Relaxed structures from a DFT study of these cases:
- the reaction HfCl4 → HfCl3* + Cl* at a full inhibitor layer of aniline (bound by aniline → C6H6N* + ½ H2; 1.9 per nm²), less one molecule per cell, on bare Ru(0001)
- HfCl4 adsorbed on a full inhibitor layer of aniline (bound by aniline → C6H6N* + ½ H2; 1.9 per nm²), less one molecule per cell, on bare Ru(0001)
- HfCl4 adsorbed on a full inhibitor layer of aniline (bound by aniline → C6H6N* + ½ H2; 1.9 per nm²) on bare Ru(0001)
- the reaction HfCl4 → HfCl3* + Cl* at a full inhibitor layer of aniline (bound by aniline → C6H6N* + ½ H2; 1.9 per nm²) on bare Ru(0001)

They can include metastable forms and reference structures, such as a clean host or a free molecule. Learned potentials proposed many of the starting structures, and made any amorphous part.

A slab (C12Cl4H12HfN2Ru100), relaxed in r2SCAN+rVV10 with the first 50 atoms held:
131
Lattice="13.485 0 0 -6.7425 11.6784 0 0 0 22.5" pbc="T T F"
Ru 0 1.557 6
Ru 2.697 1.557 6
Ru 5.394 1.557 6
Ru 8.091 1.557 6
Ru 10.788 1.557 6
Ru -1.349 3.893 6
Ru 1.348 3.893 6
Ru 4.045 3.893 6
Ru 6.742 3.893 6
Ru 9.439 3.893 6
Ru -2.697 6.229 6
Ru 0 6.229 6
Ru 2.697 6.229 6
Ru 5.394 6.229 6
Ru 8.091 6.229 6
Ru -4.046 8.564 6
Ru -1.349 8.564 6
Ru 1.348 8.564 6
Ru 4.045 8.564 6
Ru 6.742 8.564 6
Ru -5.394 10.9 6
Ru -2.697 10.9 6
Ru 0 10.9 6
Ru 2.697 10.9 6
Ru 5.394 10.9 6
Ru 1.348 0.779 8.126
Ru 4.045 0.779 8.126
Ru 6.742 0.779 8.126
Ru 9.439 0.779 8.126
Ru 12.136 0.779 8.126
Ru 0 3.114 8.126
Ru 2.697 3.114 8.126
Ru 5.394 3.114 8.126
Ru 8.091 3.114 8.126
Ru 10.788 3.114 8.126
Ru -1.349 5.45 8.126
Ru 1.348 5.45 8.126
Ru 4.045 5.45 8.126
Ru 6.742 5.45 8.126
Ru 9.439 5.45 8.126
Ru -2.697 7.786 8.126
Ru 0 7.786 8.126
Ru 2.697 7.786 8.126
Ru 5.394 7.786 8.126
Ru 8.091 7.786 8.126
Ru -4.046 10.121 8.126
Ru -1.349 10.121 8.126
Ru 1.348 10.121 8.126
Ru 4.045 10.121 8.126
Ru 6.742 10.121 8.126
Ru 8.095 1.549 10.248
Ru -0.012 1.562 10.239
Ru 2.686 1.562 10.242
Ru 1.351 3.909 10.204
Ru 4.055 3.894 10.248
Ru 6.741 3.877 10.249
Ru 9.446 3.904 10.248
Ru 5.389 6.228 10.225
Ru -1.347 8.55 10.24
Ru -2.695 10.896 10.225
Ru 5.392 10.9 10.231
Ru 5.395 1.547 10.257
Ru 10.805 1.566 10.266
Ru -1.349 3.898 10.27
Ru -2.697 6.22 10.276
Ru 0.003 6.216 10.271
Ru 2.703 6.239 10.257
Ru 8.087 6.232 10.27
Ru -4.042 8.559 10.266
Ru 1.345 8.565 10.261
Ru 4.038 8.564 10.257
Ru 6.747 8.558 10.261
Ru -5.388 10.898 10.254
Ru -0.005 10.901 10.267
Ru 2.693 10.9 10.261
Ru 1.351 0.824 12.29
Ru 4.02 0.826 12.31
Ru 9.428 0.76 12.273
Ru 12.153 0.768 12.319
Ru 0.071 3.098 12.31
Ru 2.654 3.14 12.27
Ru 5.391 3.108 12.291
Ru 8.103 3.104 12.262
Ru 1.351 5.439 12.291
Ru 4.029 5.432 12.341
Ru 6.771 5.395 12.325
Ru 9.452 5.446 12.285
Ru -2.687 7.766 12.293
Ru 0.052 7.774 12.285
Ru 2.648 7.806 12.308
Ru 5.391 7.79 12.313
Ru -4.048 10.127 12.32
Ru -1.322 10.08 12.341
Ru 1.38 10.093 12.293
Ru 4.048 10.144 12.319
Ru 6.72 10.145 12.292
Ru 6.765 0.792 12.353
Ru 10.73 3.086 12.379
Ru -1.338 5.509 12.396
Ru 8.111 7.775 12.356
Cl 5.405 10.987 14.282
C 2.915 0.031 14.408
C 5.415 0.053 14.436
C 4.15 0.765 14.442
C 5.543 4.73 14.423
C 4.319 6.861 14.449
C 6.816 6.871 14.437
C 5.555 7.592 14.443
C -2.598 9.584 14.445
N 6.565 0.788 14.473
C 4.291 5.432 14.494
C 6.798 5.424 14.479
N 7.974 7.591 14.478
C -3.852 10.279 14.471
C -1.342 10.278 14.489
Hf -0.926 3.465 14.582
H 2.007 0.57 14.69
H 5.557 3.668 14.686
H 8.747 6.98 14.746
H 3.418 7.398 14.743
H -2.6 8.529 14.726
H 7.349 0.217 14.79
Cl 10.247 2.733 14.842
H -4.727 9.761 14.849
H 4.151 1.765 14.861
H 3.424 4.927 14.905
H 7.671 4.907 14.866
H 5.576 8.582 14.881
H -0.473 9.776 14.903
Cl -1.157 5.841 14.956
Cl 0.44 2.485 16.241

A slab (C12Cl4H12HfN2Ru100), relaxed in r2SCAN+rVV10 with the first 50 atoms held:
131
Lattice="13.485 0 0 -6.7425 11.6784 0 0 0 22.5" pbc="T T F"
Ru 0 1.557 6
Ru 2.697 1.557 6
Ru 5.394 1.557 6
Ru 8.091 1.557 6
Ru 10.788 1.557 6
Ru -1.349 3.893 6
Ru 1.348 3.893 6
Ru 4.045 3.893 6
Ru 6.742 3.893 6
Ru 9.439 3.893 6
Ru -2.697 6.229 6
Ru 0 6.229 6
Ru 2.697 6.229 6
Ru 5.394 6.229 6
Ru 8.091 6.229 6
Ru -4.046 8.564 6
Ru -1.349 8.564 6
Ru 1.348 8.564 6
Ru 4.045 8.564 6
Ru 6.742 8.564 6
Ru -5.394 10.9 6
Ru -2.697 10.9 6
Ru 0 10.9 6
Ru 2.697 10.9 6
Ru 5.394 10.9 6
Ru 1.348 0.779 8.126
Ru 4.045 0.779 8.126
Ru 6.742 0.779 8.126
Ru 9.439 0.779 8.126
Ru 12.136 0.779 8.126
Ru 0 3.114 8.126
Ru 2.697 3.114 8.126
Ru 5.394 3.114 8.126
Ru 8.091 3.114 8.126
Ru 10.788 3.114 8.126
Ru -1.349 5.45 8.126
Ru 1.348 5.45 8.126
Ru 4.045 5.45 8.126
Ru 6.742 5.45 8.126
Ru 9.439 5.45 8.126
Ru -2.697 7.786 8.126
Ru 0 7.786 8.126
Ru 2.697 7.786 8.126
Ru 5.394 7.786 8.126
Ru 8.091 7.786 8.126
Ru -4.046 10.121 8.126
Ru -1.349 10.121 8.126
Ru 1.348 10.121 8.126
Ru 4.045 10.121 8.126
Ru 6.742 10.121 8.126
Ru 8.095 1.549 10.248
Ru -0.011 1.562 10.237
Ru 2.686 1.563 10.242
Ru 1.351 3.91 10.205
Ru 4.055 3.894 10.248
Ru 6.741 3.878 10.248
Ru 9.446 3.904 10.249
Ru 5.39 6.228 10.224
Ru -1.347 8.551 10.24
Ru -2.694 10.896 10.224
Ru 5.393 10.901 10.231
Ru 5.395 1.548 10.257
Ru 10.804 1.565 10.266
Ru -1.349 3.898 10.27
Ru -2.697 6.22 10.275
Ru 0.003 6.215 10.271
Ru 2.703 6.24 10.256
Ru 8.088 6.232 10.269
Ru -4.042 8.559 10.266
Ru 1.345 8.565 10.262
Ru 4.039 8.564 10.257
Ru 6.748 8.558 10.261
Ru -5.388 10.898 10.254
Ru -0.004 10.901 10.267
Ru 2.693 10.9 10.261
Ru 1.351 0.824 12.291
Ru 4.02 0.827 12.309
Ru 9.427 0.76 12.273
Ru 12.153 0.769 12.318
Ru 0.069 3.097 12.31
Ru 2.653 3.141 12.271
Ru 5.392 3.11 12.291
Ru 8.104 3.103 12.262
Ru 1.352 5.44 12.292
Ru 4.029 5.434 12.34
Ru 6.772 5.394 12.326
Ru 9.453 5.446 12.286
Ru -2.688 7.767 12.293
Ru 0.053 7.774 12.286
Ru 2.648 7.805 12.308
Ru 5.391 7.789 12.311
Ru -4.046 10.128 12.317
Ru -1.322 10.081 12.338
Ru 1.381 10.094 12.293
Ru 4.049 10.144 12.319
Ru 6.721 10.145 12.291
Ru 6.766 0.792 12.354
Ru 10.732 3.086 12.38
Ru -1.338 5.511 12.397
Ru 8.11 7.776 12.356
Cl 5.41 10.984 14.281
C 2.914 0.034 14.41
C 5.414 0.052 14.437
C 4.15 0.765 14.443
C 5.563 4.72 14.422
C 6.815 6.873 14.437
C 5.548 7.583 14.442
C -2.604 9.584 14.446
N 6.565 0.784 14.476
C 4.304 5.412 14.494
C 6.81 5.427 14.48
C 4.319 6.84 14.451
N 7.968 7.602 14.478
C -3.856 10.281 14.471
C -1.347 10.277 14.488
Hf -0.906 3.486 14.586
H 2.007 0.574 14.692
H 5.586 3.659 14.687
H 8.745 6.997 14.749
H 3.414 7.369 14.746
H -2.608 8.53 14.727
H 7.348 0.211 14.791
H -4.733 9.764 14.843
H 4.153 1.766 14.86
Cl 10.282 2.731 14.853
H 3.441 4.898 14.901
H 7.69 4.918 14.863
Cl -1.168 5.863 14.948
H 5.559 8.573 14.878
H -0.477 9.772 14.898
Cl 0.49 2.551 16.246

A slab (C12Cl4H12HfN2Ru100), relaxed in r2SCAN+rVV10 with the first 50 atoms held:
131
Lattice="13.485 0 0 -6.7425 11.6784 0 0 0 22.5" pbc="T T F"
Ru 0 1.557 6
Ru 2.697 1.557 6
Ru 5.394 1.557 6
Ru 8.091 1.557 6
Ru 10.788 1.557 6
Ru -1.349 3.893 6
Ru 1.348 3.893 6
Ru 4.045 3.893 6
Ru 6.742 3.893 6
Ru 9.439 3.893 6
Ru -2.697 6.229 6
Ru 0 6.229 6
Ru 2.697 6.229 6
Ru 5.394 6.229 6
Ru 8.091 6.229 6
Ru -4.046 8.564 6
Ru -1.349 8.564 6
Ru 1.348 8.564 6
Ru 4.045 8.564 6
Ru 6.742 8.564 6
Ru -5.394 10.9 6
Ru -2.697 10.9 6
Ru 0 10.9 6
Ru 2.697 10.9 6
Ru 5.394 10.9 6
Ru 1.348 0.779 8.126
Ru 4.045 0.779 8.126
Ru 6.742 0.779 8.126
Ru 9.439 0.779 8.126
Ru 12.136 0.779 8.126
Ru 0 3.114 8.126
Ru 2.697 3.114 8.126
Ru 5.394 3.114 8.126
Ru 8.091 3.114 8.126
Ru 10.788 3.114 8.126
Ru -1.349 5.45 8.126
Ru 1.348 5.45 8.126
Ru 4.045 5.45 8.126
Ru 6.742 5.45 8.126
Ru 9.439 5.45 8.126
Ru -2.697 7.786 8.126
Ru 0 7.786 8.126
Ru 2.697 7.786 8.126
Ru 5.394 7.786 8.126
Ru 8.091 7.786 8.126
Ru -4.046 10.121 8.126
Ru -1.349 10.121 8.126
Ru 1.348 10.121 8.126
Ru 4.045 10.121 8.126
Ru 6.742 10.121 8.126
Ru 10.806 1.569 10.196
Ru 1.347 3.898 10.245
Ru 4.055 3.889 10.243
Ru 5.394 6.225 10.225
Ru -1.349 8.556 10.248
Ru 1.344 8.556 10.248
Ru 6.745 8.558 10.248
Ru -2.697 10.902 10.227
Ru 2.696 10.9 10.24
Ru 5.397 10.909 10.248
Ru 0.002 1.565 10.269
Ru 2.688 1.556 10.254
Ru 5.391 1.554 10.272
Ru 8.088 1.551 10.256
Ru -1.339 3.894 10.257
Ru 6.744 3.882 10.264
Ru 9.442 3.896 10.252
Ru -2.697 6.227 10.266
Ru 0.003 6.226 10.258
Ru 2.699 6.234 10.261
Ru 8.085 6.228 10.263
Ru -4.045 8.558 10.26
Ru 4.036 8.563 10.25
Ru -5.391 10.907 10.252
Ru 0.002 10.9 10.276
Ru 9.461 0.796 12.23
Ru 1.331 0.821 12.313
Ru 12.145 0.766 12.334
Ru 0.018 3.126 12.306
Ru 2.664 3.143 12.277
Ru 5.382 3.124 12.295
Ru 8.142 3.101 12.345
Ru 10.815 3.134 12.287
Ru 1.319 5.434 12.297
Ru 4.032 5.435 12.343
Ru 6.762 5.423 12.326
Ru 9.493 5.44 12.287
Ru -1.34 5.455 12.31
Ru -2.675 7.734 12.305
Ru 0.009 7.734 12.291
Ru 2.664 7.767 12.295
Ru 5.385 7.816 12.305
Ru -4.05 10.117 12.325
Ru -1.339 10.096 12.306
Ru 6.754 10.141 12.272
Ru 4.079 10.166 12.292
Ru 4.011 0.834 12.353
Ru 6.752 0.787 12.364
Ru 8.104 7.785 12.353
Ru 1.376 10.073 12.355
C 2.826 0.145 14.419
C 4.271 7.024 14.424
C 6.758 7.021 14.432
C 5.509 7.753 14.439
C -2.832 9.625 14.418
C -1.524 10.239 14.444
C 5.305 -0.001 14.456
C 4.102 0.794 14.503
C 5.475 4.886 14.454
C 4.232 5.593 14.498
C 6.731 5.576 14.475
N 7.93 7.714 14.476
C -4.028 10.393 14.478
Cl 4.624 11.31 14.496
N 6.532 0.652 14.568
Hf 8.688 0.344 14.696
H 1.946 0.735 14.687
H 5.479 3.835 14.746
H 3.372 7.565 14.711
H -2.884 8.576 14.707
Cl 8.653 2.896 14.78
H 8.682 7.087 14.762
H 5.525 8.757 14.848
Cl 1.644 9.569 14.775
H -4.934 9.926 14.843
H 6.364 1.614 14.861
H 4.159 1.795 14.92
H 3.354 5.11 14.909
H 7.598 5.075 14.885
H -0.717 9.682 14.897
Cl 9.176 0.471 17.036

A slab (C12H12N2Ru100), relaxed in r2SCAN+rVV10 with the first 50 atoms held:
126
Lattice="13.485 0 0 -6.7425 11.6784 0 0 0 22.5" pbc="T T F"
Ru 0 1.557 6
Ru 2.697 1.557 6
Ru 5.394 1.557 6
Ru 8.091 1.557 6
Ru 10.788 1.557 6
Ru -1.349 3.893 6
Ru 1.348 3.893 6
Ru 4.045 3.893 6
Ru 6.742 3.893 6
Ru 9.439 3.893 6
Ru -2.697 6.229 6
Ru 0 6.229 6
Ru 2.697 6.229 6
Ru 5.394 6.229 6
Ru 8.091 6.229 6
Ru -4.046 8.564 6
Ru -1.349 8.564 6
Ru 1.348 8.564 6
Ru 4.045 8.564 6
Ru 6.742 8.564 6
Ru -5.394 10.9 6
Ru -2.697 10.9 6
Ru 0 10.9 6
Ru 2.697 10.9 6
Ru 5.394 10.9 6
Ru 1.348 0.779 8.126
Ru 4.045 0.779 8.126
Ru 6.742 0.779 8.126
Ru 9.439 0.779 8.126
Ru 12.136 0.779 8.126
Ru 0 3.114 8.126
Ru 2.697 3.114 8.126
Ru 5.394 3.114 8.126
Ru 8.091 3.114 8.126
Ru 10.788 3.114 8.126
Ru -1.349 5.45 8.126
Ru 1.348 5.45 8.126
Ru 4.045 5.45 8.126
Ru 6.742 5.45 8.126
Ru 9.439 5.45 8.126
Ru -2.697 7.786 8.126
Ru 0 7.786 8.126
Ru 2.697 7.786 8.126
Ru 5.394 7.786 8.126
Ru 8.091 7.786 8.126
Ru -4.046 10.121 8.126
Ru -1.349 10.121 8.126
Ru 1.348 10.121 8.126
Ru 4.045 10.121 8.126
Ru 6.742 10.121 8.126
Ru 2.688 1.561 10.249
Ru -1.344 3.891 10.248
Ru 1.348 3.897 10.243
Ru 4.049 3.89 10.242
Ru 6.745 3.884 10.244
Ru 5.391 6.229 10.228
Ru -1.348 8.551 10.247
Ru 4.04 8.566 10.243
Ru -2.701 10.906 10.227
Ru 0.003 10.903 10.25
Ru 5.397 1.545 10.278
Ru -0.005 1.563 10.26
Ru 8.095 1.553 10.258
Ru 10.793 1.558 10.259
Ru 9.445 3.895 10.25
Ru -2.696 6.227 10.263
Ru 0.007 6.225 10.257
Ru 2.7 6.234 10.251
Ru 8.086 6.231 10.264
Ru -4.044 8.561 10.264
Ru 1.351 8.568 10.261
Ru 6.744 8.561 10.25
Ru -5.395 10.904 10.255
Ru 2.702 10.905 10.253
Ru 5.396 10.902 10.25
Ru 1.307 0.819 12.31
Ru 4.02 0.828 12.344
Ru 9.473 0.786 12.302
Ru 12.144 0.768 12.308
Ru 0.011 3.118 12.306
Ru 2.654 3.135 12.281
Ru 5.4 3.117 12.29
Ru 8.139 3.107 12.284
Ru 10.791 3.119 12.307
Ru 1.325 5.441 12.298
Ru 4.027 5.435 12.339
Ru 6.771 5.409 12.33
Ru 9.481 5.421 12.293
Ru -1.339 5.453 12.308
Ru -2.662 7.733 12.306
Ru 0.032 7.744 12.295
Ru 2.661 7.82 12.311
Ru 5.38 7.83 12.325
Ru -4.052 10.13 12.321
Ru -1.315 10.085 12.306
Ru 1.389 10.102 12.293
Ru 4.043 10.164 12.293
Ru 6.718 10.16 12.287
Ru 6.778 0.789 12.353
Ru 8.11 7.786 12.357
C 5.442 0.042 14.438
C 5.434 4.892 14.45
C 6.788 6.984 14.444
C 4.298 7.071 14.433
C -2.577 9.579 14.406
C -1.318 10.268 14.439
C 2.947 0.032 14.456
N 6.654 0.664 14.467
C 4.18 0.759 14.498
C 6.717 5.536 14.482
C 4.213 5.639 14.491
N 7.97 7.658 14.485
C 5.558 7.753 14.461
C -3.827 10.278 14.471
H 2.032 0.563 14.725
H 5.393 3.839 14.731
H 8.721 7.015 14.741
H 3.409 7.64 14.709
H -2.575 8.52 14.676
H 6.563 1.628 14.784
H -4.697 9.754 14.848
H -0.443 9.773 14.844
H 4.181 1.766 14.903
H 7.568 4.996 14.886
H 3.322 5.181 14.906
H 5.614 8.762 14.857
